Relaxed point defects in Cs2Ti2O5 (C2/m)

Each is one defect in a periodic cell, named by the atoms that it adds and removes. Nearby atoms may have rearranged, and its site needn't be the most stable one. Unless it was free, the lattice is the bulk crystal's, which may come from another functional.

O in place of one Ti atom (Cs12O31Ti11, charge -4), loosely relaxed in r2SCAN:
54
Lattice="-4.2896 5.7703 -7.3344 -4.2896 -5.7703 -7.3344 -11.405 0 0.0853" pbc="T T T"
Cs -15.795 0.018 -13.398
O -18.553 -0.726 -13.288
Ti -13.261 -1.915 -11.618
Ti -13.241 1.942 -11.583
O -13.016 0.006 -11.207
O -15.052 -1.964 -11.106
O -15.001 2.025 -10.979
O -7.212 2.141 -10.988
O -7.271 -2.12 -10.941
O -11.502 -1.941 -10.679
O -11.473 1.938 -10.658
O -9.545 -0.026 -10.499
O -16.835 0.058 -10.531
Ti -16.901 -1.804 -10.349
Ti -16.849 1.912 -10.283
Ti -11.244 -0.012 -10.15
O -5.438 -1.933 -8.688
O -11.066 -3.866 -8.607
Cs -14.324 -3.527 -8.573
O -5.454 2.035 -8.616
O -11.053 3.889 -8.608
Cs -8.605 1.865 -8.467
Cs -8.596 -1.893 -8.444
O -11.483 -0.013 -8.391
Cs -14.467 0.112 -8.399
Cs -14.279 3.853 -8.435
O -14.048 -5.385 -6.911
Cs -11.452 -1.965 -6.18
Cs -5.741 -0.149 -6.174
Cs -11.481 1.985 -6.193
O -8.896 -3.786 -5.983
O -8.928 0.001 -5.999
O -8.825 3.811 -6.016
Cs -5.469 3.786 -6.004
O -14.549 -1.757 -5.816
O -14.599 1.756 -5.82
Cs -4.904 -4.349 -5.698
Ti -8.93 0.007 -4.253
Ti -3.161 -1.831 -4.158
Ti -3.185 1.875 -4.163
O -8.637 1.914 -3.865
O -8.616 -1.898 -3.846
O -5.047 -1.895 -3.652
O -5.074 1.891 -3.653
O -10.646 0.018 -3.553
O -12.673 -1.806 -3.484
O -7.102 0.004 -3.46
O -3.001 0.018 -3.488
O -12.686 1.854 -3.509
Ti -6.797 -1.923 -3.007
Ti -6.815 1.922 -3.004
Ti -12.462 0.035 -2.898
O -1.095 0.022 -1.256
Cs -4.285 0.03 -0.871

O in place of one Ti atom (Cs12O31Ti11, charge -1, atomic moments summing to 0.9 μB), loosely relaxed in r2SCAN:
54
Lattice="-4.2896 5.7703 -7.3344 -4.2896 -5.7703 -7.3344 -11.405 0 0.0853" pbc="T T T"
Cs -15.675 0.042 -13.398
O -18.82 -0.519 -13.25
O -7.428 -0.551 -12.027
Ti -13.213 1.974 -11.576
Ti -13.193 -1.905 -11.533
O -6.984 -1.856 -11.535
O -12.993 0.025 -11.184
O -7.123 2.034 -11.192
O -14.995 2.036 -11.009
O -14.926 -2.04 -10.812
O -9.51 -0.014 -10.785
O -11.435 -1.93 -10.704
O -11.447 1.99 -10.693
O -16.749 -0.001 -10.501
Ti -16.82 1.904 -10.318
Ti -16.682 -1.828 -10.242
Ti -11.168 0.03 -10.24
O -5.457 2.048 -8.664
O -11.096 -3.913 -8.613
O -5.377 -2.03 -8.605
Cs -8.624 1.877 -8.579
O -11.109 3.988 -8.632
Cs -8.572 -1.849 -8.543
O -11.225 0.031 -8.475
Cs -14.361 3.777 -8.534
Cs -14.274 -3.839 -8.361
Cs -14.307 0.018 -8.389
Cs -5.755 -0.112 -6.295
Cs -11.348 -1.871 -6.188
Cs -11.416 1.992 -6.196
Cs -5.779 3.774 -6.178
O -8.837 -3.781 -5.977
O -8.895 0.066 -5.987
O -14.701 1.792 -5.971
Cs -5.485 -4.023 -5.89
O -14.552 -1.896 -5.93
O -8.917 3.829 -5.938
Ti -3.159 -1.937 -4.271
Ti -8.906 0.052 -4.261
Ti -3.262 1.8 -4.328
O -8.642 -1.84 -3.802
O -2.993 0.018 -3.756
O -8.622 1.924 -3.76
O -5.001 -1.925 -3.654
O -7.01 0.047 -3.562
O -10.711 0.122 -3.632
O -4.977 2.062 -3.629
O -12.708 -1.8 -3.449
O -12.903 2.007 -3.44
Ti -6.784 -1.864 -3.03
Ti -12.484 0.064 -2.979
Ti -6.795 1.933 -3.008
O -1.025 0.055 -1.326
Cs -4.277 0.023 -0.987

O in place of one Ti atom (Cs12O31Ti11, charge -3, atomic moments summing to 0.8 μB), loosely relaxed in r2SCAN:
54
Lattice="-4.2896 5.7703 -7.3344 -4.2896 -5.7703 -7.3344 -11.405 0 0.0853" pbc="T T T"
O -18.388 0.414 -13.879
Cs -15.643 -0.002 -13.409
O -18.541 -0.679 -13.13
Ti -13.242 -1.932 -11.589
Ti -13.221 1.948 -11.574
O -13.008 0.005 -11.208
O -15.023 -1.983 -11.057
O -7.203 2.109 -11.084
O -7.247 -2.108 -10.964
O -14.993 2.021 -10.992
O -11.504 -1.957 -10.641
O -16.821 0.031 -10.591
O -9.563 -0.022 -10.647
O -11.472 1.954 -10.643
Ti -16.88 -1.824 -10.335
Ti -16.854 1.885 -10.328
Ti -11.232 -0.012 -10.17
O -5.429 -1.946 -8.673
O -5.454 2.022 -8.663
O -11.095 -3.919 -8.584
Cs -14.377 -3.623 -8.566
O -11.093 3.923 -8.585
Cs -8.61 -1.868 -8.47
Cs -8.61 1.84 -8.526
Cs -14.341 3.827 -8.487
O -11.38 -0.006 -8.404
Cs -14.435 0.056 -8.401
Cs -11.433 -1.952 -6.204
Cs -5.728 -0.087 -6.201
Cs -11.431 1.95 -6.2
O -8.831 -3.792 -5.974
O -8.921 -0.004 -5.984
O -8.811 3.805 -5.99
Cs -5.566 3.834 -5.963
O -14.58 -1.786 -5.857
Cs -5.249 -4.14 -5.756
O -14.606 1.855 -5.848
Ti -3.167 -1.853 -4.197
Ti -8.922 0.004 -4.246
Ti -3.189 1.894 -4.184
O -8.628 -1.893 -3.798
O -8.639 1.901 -3.824
O -5.037 -1.898 -3.625
O -5.061 1.898 -3.628
O -12.683 -1.82 -3.497
O -10.651 0.009 -3.549
O -7.085 0.002 -3.475
O -2.985 0.016 -3.55
O -12.685 1.858 -3.508
Ti -6.797 -1.905 -2.983
Ti -6.811 1.906 -2.982
Ti -12.465 0.025 -2.925
O -1.04 0.012 -1.268
Cs -4.248 0.019 -0.916

O in place of one Ti atom (Cs12O31Ti11, charge +1, atomic moments summing to 0.8 μB), loosely relaxed in r2SCAN:
54
Lattice="-4.2896 5.7703 -7.3344 -4.2896 -5.7703 -7.3344 -11.405 0 0.0853" pbc="T T T"
Cs -15.738 -0.001 -13.538
O -7.783 -0.029 -13.047
O -8.086 -0.028 -11.782
Ti -13.212 -1.932 -11.564
O -9.451 0.005 -11.595
Ti -13.217 1.924 -11.562
O -12.986 -0.005 -11.01
O -7.184 -2.047 -10.921
O -14.989 -1.907 -10.934
O -11.312 -1.899 -10.884
O -14.993 1.899 -10.937
O -11.316 1.891 -10.881
O -7.182 2.025 -10.929
O -16.846 -0.003 -10.804
Ti -11.185 -0.005 -10.411
Ti -16.765 -1.964 -10.271
Ti -16.777 1.966 -10.271
O -11.097 -3.82 -8.663
O -11.062 -0.006 -8.708
O -11.099 3.813 -8.661
O -5.316 -1.913 -8.632
O -5.329 1.908 -8.63
Cs -14.251 -3.828 -8.381
Cs -8.589 -1.923 -8.379
Cs -8.59 1.907 -8.393
Cs -14.258 3.818 -8.388
Cs -14.28 0 -8.29
Cs -5.806 -3.715 -6.352
Cs -5.817 3.708 -6.359
Cs -11.389 -1.923 -6.173
Cs -5.69 -0.004 -6.21
Cs -11.386 1.922 -6.179
O -8.882 -0.002 -5.953
O -8.94 -3.897 -5.948
O -14.55 -2.01 -5.872
O -14.558 1.998 -5.879
O -8.939 3.89 -5.948
Ti -3.183 -1.936 -4.225
Ti -8.894 -0.003 -4.23
Ti -3.192 1.908 -4.234
O -8.636 -1.944 -3.791
O -2.901 -0.005 -3.788
O -8.634 1.939 -3.79
O -4.999 -1.911 -3.664
O -5.001 1.9 -3.672
O -10.675 0.006 -3.595
O -7.066 -0.004 -3.47
O -12.692 -1.895 -3.409
O -12.703 1.898 -3.413
Ti -6.775 -1.93 -3.051
Ti -6.776 1.921 -3.052
Ti -12.451 -0.003 -2.947
O -1.025 0 -1.3
Cs -4.325 -0.006 -1.068

Cs in place of one O atom (Cs13O29Ti12, charge +1), relaxed in r2SCAN:
54
Lattice="-4.2896 5.7703 -7.3344 -4.2896 -5.7703 -7.3344 -11.405 0 0.0853" pbc="T T T"
Cs -15.709 -0.001 -13.604
O -18.74 0 -13.169
Ti -13.187 -1.911 -11.711
Ti -13.187 1.912 -11.712
Ti -7.466 0 -11.534
O -12.898 0 -11.274
O -15.003 -1.814 -11.17
O -15.004 1.812 -11.173
O -9.297 0 -11.003
O -11.363 -1.958 -10.913
O -7.146 -1.823 -10.874
O -7.147 1.823 -10.874
O -11.363 1.959 -10.914
Ti -11.086 0.001 -10.486
Ti -16.625 -1.939 -10.286
Ti -16.626 1.938 -10.288
O -11.317 -4.065 -8.854
O -11.317 4.064 -8.852
O -11.177 0.001 -8.758
O -16.384 -1.807 -8.572
O -16.384 1.804 -8.574
Cs -9.235 -2.257 -8.49
Cs -14.075 -0.001 -8.457
Cs -9.236 2.261 -8.489
Cs -14.211 -3.893 -8.37
Cs -14.211 3.891 -8.37
Cs -7.018 -0.004 -8.196
Cs -5.632 -3.809 -6.282
Cs -5.632 3.809 -6.282
O -8.848 -3.866 -6.1
O -9.17 0 -6.12
O -8.849 3.868 -6.099
Cs -11.547 -1.914 -6.021
Cs -11.547 1.916 -6.022
Cs -4.944 0.001 -5.817
O -14.443 -2.132 -5.695
O -14.443 2.132 -5.694
Ti -9.003 0 -4.407
Ti -3.144 -2.052 -4.063
Ti -3.143 2.053 -4.063
O -8.715 -1.919 -3.954
O -8.714 1.919 -3.955
O -7.069 0 -3.882
O -2.866 0 -3.75
O -4.983 -1.924 -3.602
O -10.733 0 -3.635
O -4.983 1.924 -3.602
O -12.719 -1.946 -3.268
O -12.719 1.945 -3.268
Ti -6.872 -1.852 -3.228
Ti -6.872 1.852 -3.229
Ti -12.467 0 -2.897
O -1.04 -0.001 -1.254
Cs -4.26 0 -1.075

Cs in place of one O atom (Cs13O29Ti12, charge +3), loosely relaxed in r2SCAN:
54
Lattice="-4.2896 5.7703 -7.3344 -4.2896 -5.7703 -7.3344 -11.405 0 0.0853" pbc="T T T"
Cs -15.744 0 -13.602
O -18.875 0.001 -13.333
Ti -13.196 -1.908 -11.672
Ti -7.638 0.001 -11.72
Ti -13.196 1.908 -11.673
O -12.946 0 -11.177
O -9.374 0 -11.245
O -15.045 -1.787 -11.144
O -15.046 1.786 -11.146
O -6.871 -1.591 -10.964
O -6.873 1.594 -10.964
O -11.367 -1.952 -10.916
O -11.367 1.952 -10.916
Ti -11.125 0 -10.497
Ti -16.566 -2.122 -10.228
Ti -16.565 2.121 -10.229
O -11.291 -4.068 -8.856
O -11.291 4.068 -8.856
O -11.084 0 -8.776
O -16.378 -1.801 -8.541
O -16.376 1.799 -8.543
Cs -9.227 -2.296 -8.417
Cs -14.029 -0.001 -8.37
Cs -9.227 2.297 -8.417
Cs -14.149 -3.897 -8.294
Cs -7.049 -0.001 -8.333
Cs -14.149 3.897 -8.293
Cs -5.746 -3.777 -6.367
Cs -5.746 3.776 -6.367
O -8.892 -3.905 -6.051
O -9.116 0 -6.096
O -8.893 3.905 -6.051
Cs -11.54 -1.893 -6.02
Cs -11.539 1.894 -6.021
Cs -5.032 0 -5.861
O -14.462 -2.134 -5.703
O -14.462 2.134 -5.702
Ti -8.979 0 -4.385
Ti -3.168 -1.976 -4.096
Ti -3.168 1.974 -4.095
O -8.727 -1.924 -3.916
O -7.047 0 -3.859
O -8.726 1.924 -3.917
O -2.863 -0.001 -3.828
O -4.948 -1.992 -3.613
O -10.738 0 -3.62
O -4.947 1.992 -3.613
O -12.77 -1.903 -3.171
Ti -6.878 -1.864 -3.223
O -12.772 1.903 -3.169
Ti -6.878 1.864 -3.223
Ti -12.424 0 -2.852
O -0.993 -0.001 -1.225
Cs -4.275 0.001 -1.062

Cs in place of one O atom (Cs13O29Ti12, charge -1), loosely relaxed in r2SCAN:
54
Lattice="-4.2896 5.7703 -7.3344 -4.2896 -5.7703 -7.3344 -11.405 0 0.0853" pbc="T T T"
Cs -18.613 0.011 -13.477
Cs -15.271 -0.002 -13.455
Ti -13.199 -1.926 -11.605
Ti -13.201 1.928 -11.602
O -12.961 0 -11.149
O -14.988 -1.942 -11.048
O -7.334 -1.93 -11.029
O -14.988 1.943 -11.043
O -7.334 1.929 -11.028
O -9.447 0 -10.91
O -16.971 0 -10.834
O -11.434 -1.936 -10.692
Ti -7.56 -0.001 -10.658
O -11.434 1.937 -10.691
Ti -16.816 -1.921 -10.329
Ti -11.18 0 -10.267
Ti -16.816 1.921 -10.326
Cs -14.336 -3.641 -8.782
Cs -14.334 3.641 -8.774
O -5.321 -1.948 -8.667
O -5.322 1.95 -8.665
O -11.124 -3.938 -8.63
O -11.121 3.939 -8.629
O -11.248 0 -8.523
Cs -14.359 0 -8.397
Cs -8.71 -2.036 -8.306
Cs -8.707 2.034 -8.305
Cs -5.722 0.002 -6.263
Cs -5.838 -3.719 -6.177
Cs -11.457 -1.938 -6.173
Cs -11.456 1.94 -6.172
Cs -5.836 3.723 -6.172
O -8.93 -0.001 -6.075
O -8.804 -3.899 -6.018
O -8.801 3.901 -6.02
O -14.557 -2.08 -5.919
O -14.557 2.078 -5.918
Ti -3.19 -1.947 -4.261
Ti -8.918 0 -4.335
Ti -3.19 1.946 -4.26
O -8.602 -1.913 -3.926
O -8.601 1.914 -3.93
O -2.978 0 -3.81
O -5.03 -1.917 -3.686
O -10.693 0 -3.676
O -5.03 1.918 -3.685
O -12.723 -1.909 -3.472
O -7.081 0 -3.529
O -12.723 1.908 -3.472
Ti -6.792 -1.895 -3.038
Ti -12.483 0 -2.988
Ti -6.792 1.896 -3.039
O -0.947 0.001 -1.304
Cs -4.26 0.001 -1.225

Cs in place of one O atom (Cs13O29Ti12, charge +2, atomic moments summing to 0.6 μB), loosely relaxed in r2SCAN:
54
Lattice="-4.2896 5.7703 -7.3344 -4.2896 -5.7703 -7.3344 -11.405 0 0.0853" pbc="T T T"
Cs -15.72 0.001 -13.622
O -18.776 0 -13.202
Ti -13.194 -1.913 -11.697
Ti -13.195 1.914 -11.697
Ti -7.543 0 -11.584
O -15.022 -1.801 -11.153
O -12.921 0 -11.235
O -15.024 1.8 -11.154
O -9.328 0 -11.132
O -11.365 -1.957 -10.921
O -7.068 -1.772 -10.889
O -7.069 1.772 -10.889
O -11.366 1.958 -10.921
Ti -11.108 0.001 -10.505
Ti -16.605 -2.027 -10.258
Ti -16.606 2.026 -10.257
O -11.307 -4.075 -8.863
O -11.307 4.074 -8.862
O -11.132 0.001 -8.78
O -16.385 -1.814 -8.557
O -16.387 1.811 -8.556
Cs -9.244 -2.286 -8.469
Cs -9.237 2.285 -8.468
Cs -14.044 -0.001 -8.422
Cs -14.173 -3.905 -8.323
Cs -14.175 3.903 -8.323
Cs -7.024 -0.003 -8.221
Cs -5.682 -3.802 -6.329
Cs -5.682 3.802 -6.331
O -8.88 -3.877 -6.08
O -9.148 0 -6.116
O -8.88 3.88 -6.08
Cs -11.548 -1.906 -6.025
Cs -11.547 1.907 -6.026
Cs -4.939 0.002 -5.826
O -14.45 -2.139 -5.692
O -14.45 2.141 -5.692
Ti -8.994 0 -4.403
Ti -3.155 -2.028 -4.073
Ti -3.155 2.029 -4.073
O -8.721 -1.92 -3.939
O -7.059 0 -3.887
O -8.72 1.92 -3.94
O -2.853 0 -3.774
O -4.969 -1.949 -3.614
O -10.731 0 -3.634
O -4.968 1.949 -3.614
O -12.721 -1.932 -3.234
Ti -6.875 -1.852 -3.232
O -12.721 1.931 -3.234
Ti -6.875 1.853 -3.232
Ti -12.444 0 -2.88
O -1.014 0 -1.244
Cs -4.259 0.001 -1.068

Ti in place of one O atom (Cs12O29Ti13, charge +2), loosely relaxed in r2SCAN:
54
Lattice="-4.2896 5.7703 -7.3344 -4.2896 -5.7703 -7.3344 -11.405 0 0.0853" pbc="T T T"
Cs -15.665 0 -13.638
O -18.689 -0.296 -13.327
Ti -13.105 -1.918 -11.686
Ti -7.548 0.054 -11.736
Ti -13.224 1.923 -11.605
O -7.017 1.929 -11.632
O -14.963 -1.799 -11.312
O -12.924 0.008 -11.172
O -9.322 0.094 -11.194
O -15.113 1.85 -11.096
O -11.303 -1.912 -10.886
O -11.376 1.948 -10.895
O -7.064 -1.619 -10.742
Ti -11.078 0.03 -10.462
Ti -16.821 1.94 -10.471
Ti -16.51 -2.085 -10.439
Ti -6.298 -0.415 -9.232
O -5.58 1.298 -8.825
O -5.123 -1.769 -8.667
O -11.05 0.034 -8.734
O -11.129 3.798 -8.663
O -11.197 -3.772 -8.622
Cs -8.695 1.965 -8.415
Cs -14.268 3.783 -8.39
Cs -8.913 -1.981 -8.281
Cs -14.104 0.033 -8.301
Cs -14.212 -3.893 -8.194
Cs -5.781 -3.745 -6.263
Cs -5.672 3.852 -6.293
Cs -11.437 1.904 -6.204
O -8.701 3.808 -6.066
O -8.902 -3.816 -5.984
Cs -11.511 -1.879 -6.042
Cs -5.63 0.097 -5.964
O -14.618 -1.705 -5.901
O -8.997 0.01 -5.897
O -14.608 2.059 -5.74
Ti -3.252 -1.871 -4.271
Ti -8.967 0.016 -4.176
Ti -3.218 1.946 -4.113
O -8.702 -1.931 -3.751
O -2.941 0.035 -3.783
O -4.999 -1.963 -3.662
O -8.687 1.958 -3.748
O -10.753 -0.041 -3.513
O -7.09 0.014 -3.455
O -4.974 1.988 -3.499
O -12.77 1.901 -3.345
O -12.929 -1.948 -3.088
Ti -6.834 -1.928 -3.048
Ti -6.835 1.948 -3.007
Ti -12.506 -0.013 -2.857
O -1.099 0.094 -1.226
Cs -4.296 -0.017 -1.073

Ti in place of one O atom (Cs12O29Ti13, charge +4), loosely relaxed in r2SCAN:
54
Lattice="-4.2896 5.7703 -7.3344 -4.2896 -5.7703 -7.3344 -11.405 0 0.0853" pbc="T T T"
Cs -15.687 0.022 -13.576
O -8.462 -0.472 -12.801
Ti -9.135 -1.946 -11.711
Ti -13.202 -1.9 -11.642
Ti -13.145 1.927 -11.558
Ti -7.467 0.067 -11.385
O -10.962 -1.831 -11.26
O -14.947 -1.928 -11.004
O -12.887 -0.053 -11.012
O -7.302 1.878 -11.04
O -14.917 1.957 -10.957
O -16.968 0.001 -10.938
O -7.318 -1.834 -10.827
O -11.194 1.872 -10.846
Ti -11.111 0.047 -10.37
Ti -16.675 1.898 -10.351
Ti -16.688 -1.868 -10.318
O -5.225 -1.831 -8.702
O -11.091 -0.099 -8.675
O -5.209 1.743 -8.736
O -11.256 -3.73 -8.596
O -11.119 3.802 -8.648
Cs -14.282 -3.81 -8.402
Cs -8.776 1.852 -8.403
Cs -14.196 3.852 -8.369
Cs -14.204 -0.029 -8.309
Cs -8.446 -1.907 -8.015
Cs -6.183 3.799 -7.14
Cs -5.719 -3.807 -6.32
Cs -11.429 -1.909 -6.151
Cs -5.644 0.024 -6.207
Cs -11.414 1.935 -6.168
O -9.003 3.879 -6.012
O -8.876 -3.954 -5.927
O -14.573 -2.036 -5.867
O -8.829 0.128 -5.909
O -3.798 2.514 -5.567
Ti -3.211 -1.962 -4.241
Ti -8.84 0.036 -4.206
O -2.905 0.022 -3.952
Ti -3.138 1.844 -4.037
O -8.518 -1.915 -3.862
O -8.531 2.034 -3.744
O -4.953 -1.875 -3.603
O -10.63 0.019 -3.622
O -12.727 1.978 -3.478
O -6.972 0.06 -3.39
O -12.788 -1.943 -3.336
O -4.852 2.158 -3.215
Ti -6.735 -1.921 -3.027
Ti -12.393 -0.016 -3.042
Ti -6.794 1.896 -2.945
O -0.996 0.113 -1.424
Cs -4.425 0.053 -1.097

Ti in place of one O atom (Cs12O29Ti13, charge +6), loosely relaxed in r2SCAN:
54
Lattice="-4.2896 5.7703 -7.3344 -4.2896 -5.7703 -7.3344 -11.405 0 0.0853" pbc="T T T"
O -8.199 0.001 -13.708
Cs -15.565 0.001 -13.537
Ti -7.664 -0.003 -12.13
Ti -13.069 -1.897 -11.46
Ti -13.069 1.896 -11.462
O -17.805 -1.24 -11.332
O -17.813 1.243 -11.338
O -11.167 -1.854 -10.902
O -11.167 1.852 -10.902
O -12.907 0 -10.828
O -14.916 -1.917 -10.689
O -14.918 1.915 -10.697
O -8.598 -0.002 -10.451
Ti -16.588 -2.206 -10.315
Ti -11.074 -0.001 -10.265
Ti -16.59 2.205 -10.323
Ti -6.809 -0.001 -9.725
O -5.911 -1.361 -8.896
O -5.908 1.362 -8.902
O -11.1 3.814 -8.651
O -11.101 -3.816 -8.649
O -11.111 -0.001 -8.564
Cs -14.096 -3.915 -8.317
Cs -14.098 3.914 -8.319
Cs -8.835 -2.081 -8.12
Cs -14.193 0.003 -8.129
Cs -8.838 2.076 -8.118
Cs -5.986 -3.705 -6.542
Cs -5.986 3.705 -6.543
Cs -11.507 -1.908 -6.106
Cs -5.802 0.001 -6.095
Cs -11.504 1.913 -6.106
O -14.742 -2.261 -5.937
O -8.886 0 -5.871
O -14.741 2.272 -5.929
O -8.936 -3.958 -5.819
O -8.938 3.958 -5.817
Ti -3.294 -1.815 -4.372
Ti -3.294 1.816 -4.366
O -2.821 0.001 -4.323
Ti -8.873 0 -4.166
O -8.584 -1.962 -3.729
O -8.584 1.961 -3.728
O -4.89 -1.994 -3.57
O -4.89 1.994 -3.564
O -10.714 0 -3.549
O -6.99 -0.001 -3.466
O -12.96 -1.923 -3.297
O -12.96 1.924 -3.29
Ti -6.751 -1.928 -3.026
Ti -12.456 -0.001 -3.005
Ti -6.752 1.927 -3.024
O -1.161 -0.004 -1.404
Cs -4.295 -0.001 -1.127

Ti in place of one O atom (Cs12O29Ti13, charge -2), loosely relaxed in r2SCAN:
54
Lattice="-4.2896 5.7703 -7.3344 -4.2896 -5.7703 -7.3344 -11.405 0 0.0853" pbc="T T T"
Ti -19.573 0.012 -14.236
Cs -15.595 0.002 -13.495
Ti -13.204 -1.917 -11.598
Ti -7.578 0.01 -11.62
Ti -13.198 1.916 -11.589
O -7.245 -1.955 -11.16
O -12.923 -0.002 -11.142
O -7.245 1.959 -11.139
O -14.991 -1.92 -10.984
O -14.985 1.924 -10.978
O -17.068 0.006 -10.86
O -11.375 -1.929 -10.766
O -9.31 -0.02 -10.8
O -11.364 1.924 -10.772
Ti -16.802 -1.887 -10.342
Ti -11.102 0 -10.31
Ti -16.793 1.886 -10.337
O -5.406 -1.836 -8.68
O -5.391 1.853 -8.673
O -11.074 -3.858 -8.607
O -11.202 -0.002 -8.56
O -11.075 3.857 -8.617
Cs -14.244 -3.593 -8.499
Cs -8.627 -1.903 -8.45
Cs -14.23 3.598 -8.489
Cs -14.331 0.014 -8.392
Cs -8.624 1.899 -8.445
Cs -5.776 -3.623 -6.18
Cs -5.679 0.007 -6.204
Cs -11.398 -1.927 -6.133
Cs -11.404 1.934 -6.14
Cs -5.748 3.643 -6.143
O -8.858 -3.832 -5.998
O -8.851 0 -6.012
O -8.858 3.826 -6.007
O -14.565 -1.809 -5.883
O -14.557 1.809 -5.872
Ti -8.905 0.001 -4.271
Ti -3.197 -1.906 -4.23
Ti -3.189 1.905 -4.219
O -8.633 -1.919 -3.808
O -8.631 1.917 -3.813
O -5.014 -1.901 -3.652
O -10.726 -0.013 -3.717
O -2.921 -0.009 -3.661
O -5.006 1.899 -3.638
O -7.063 0 -3.476
O -12.742 -1.93 -3.376
O -12.74 1.918 -3.358
Ti -6.787 -1.914 -3.021
Ti -6.785 1.912 -3.012
Ti -12.435 -0.004 -2.94
O -0.867 0.001 -1.2
Cs -4.277 -0.005 -1.037

Ti in place of one O atom (Cs12O29Ti13, charge +3, atomic moments summing to 0.9 μB), loosely relaxed in r2SCAN:
54
Lattice="-4.2896 5.7703 -7.3344 -4.2896 -5.7703 -7.3344 -11.405 0 0.0853" pbc="T T T"
Cs -15.687 0.021 -13.536
O -8.524 -0.452 -12.777
Ti -9.13 -1.992 -11.74
Ti -13.188 -1.912 -11.626
Ti -13.133 1.909 -11.556
Ti -7.473 0.075 -11.377
O -11.011 -1.897 -11.181
O -7.259 1.917 -11.099
O -14.938 -1.916 -10.984
O -12.87 -0.059 -11.035
O -14.91 1.946 -10.953
O -16.968 0.003 -10.876
O -7.307 -1.865 -10.837
O -11.195 1.869 -10.838
Ti -11.077 0.023 -10.359
Ti -16.681 1.911 -10.355
Ti -16.692 -1.874 -10.307
O -5.225 -1.863 -8.687
O -11.077 -0.097 -8.656
O -5.226 1.786 -8.734
O -11.274 -3.721 -8.583
O -11.118 3.81 -8.649
Cs -14.287 -3.818 -8.391
Cs -8.748 1.866 -8.434
Cs -14.217 3.853 -8.369
Cs -14.212 -0.018 -8.334
Cs -8.434 -1.908 -8.045
Cs -6.201 3.827 -7.117
Cs -5.71 -3.8 -6.292
Cs -5.642 0.041 -6.203
Cs -11.386 1.936 -6.177
Cs -11.409 -1.908 -6.149
O -8.999 3.87 -6
O -8.868 -3.954 -5.929
O -14.566 -1.979 -5.888
O -8.824 0.115 -5.92
O -3.806 2.47 -5.627
Ti -3.196 -1.931 -4.256
Ti -8.839 0.033 -4.21
Ti -3.146 1.891 -4.05
O -8.522 -1.928 -3.857
O -2.895 0.035 -3.931
O -8.568 2.004 -3.745
O -4.952 -1.871 -3.618
O -10.63 0.008 -3.623
O -12.701 1.98 -3.503
O -12.765 -1.923 -3.361
O -6.991 0.054 -3.398
O -4.883 2.083 -3.208
Ti -6.736 -1.919 -3.033
Ti -12.401 0.006 -3.047
Ti -6.803 1.921 -2.94
O -1.009 0.124 -1.423
Cs -4.438 0.056 -1.111

Ti in place of one Cs atom (Cs11O30Ti13, charge +3), loosely relaxed in r2SCAN:
54
Lattice="-4.2896 5.7703 -7.3344 -4.2896 -5.7703 -7.3344 -11.405 0 0.0853" pbc="T T T"
O -19.056 0 -13.353
Ti -14.897 -0.001 -11.802
Ti -7.494 -0.002 -11.748
Ti -13.211 -1.999 -11.436
O -16.719 -0.003 -11.361
Ti -13.211 1.995 -11.443
O -7.144 -1.849 -11.158
O -7.144 1.845 -11.155
O -11.349 -1.902 -11.068
O -9.25 -0.003 -11.076
O -11.347 1.9 -11.085
O -13.011 0.001 -10.988
O -14.851 -1.631 -10.531
Ti -11.017 0 -10.497
O -14.852 1.625 -10.535
Ti -16.793 -1.978 -10.297
Ti -16.792 1.976 -10.298
O -11.081 3.731 -8.85
O -11.078 -3.744 -8.846
O -11.018 0.005 -8.791
O -5.579 -1.802 -8.702
O -5.572 1.807 -8.702
Cs -8.614 -1.906 -8.52
Cs -8.61 1.902 -8.515
Cs -14.082 -3.929 -8.27
Cs -14.088 3.918 -8.272
Cs -14.129 -0.003 -8.069
Cs -5.651 -3.83 -6.426
Cs -5.653 3.829 -6.419
Cs -11.445 -1.966 -6.275
Cs -5.705 -0.001 -6.288
Cs -11.442 1.965 -6.275
O -8.943 -0.004 -6.084
O -14.535 -1.982 -5.899
O -14.532 1.977 -5.896
O -9.766 -4.4 -5.604
O -9.761 4.396 -5.599
Ti -8.956 -0.003 -4.37
Ti -3.156 -1.925 -4.276
Ti -3.157 1.922 -4.274
O -8.702 -1.958 -3.973
O -8.698 1.953 -3.976
O -2.852 -0.002 -3.846
O -4.954 -1.944 -3.73
O -10.69 0 -3.711
O -4.956 1.942 -3.733
O -7.11 -0.003 -3.601
O -12.668 -1.969 -3.41
O -12.669 1.966 -3.402
Ti -6.736 -1.917 -3.212
Ti -6.736 1.911 -3.208
Ti -12.427 -0.002 -2.987
O -0.978 -0.006 -1.362
Cs -4.655 -0.005 -0.932
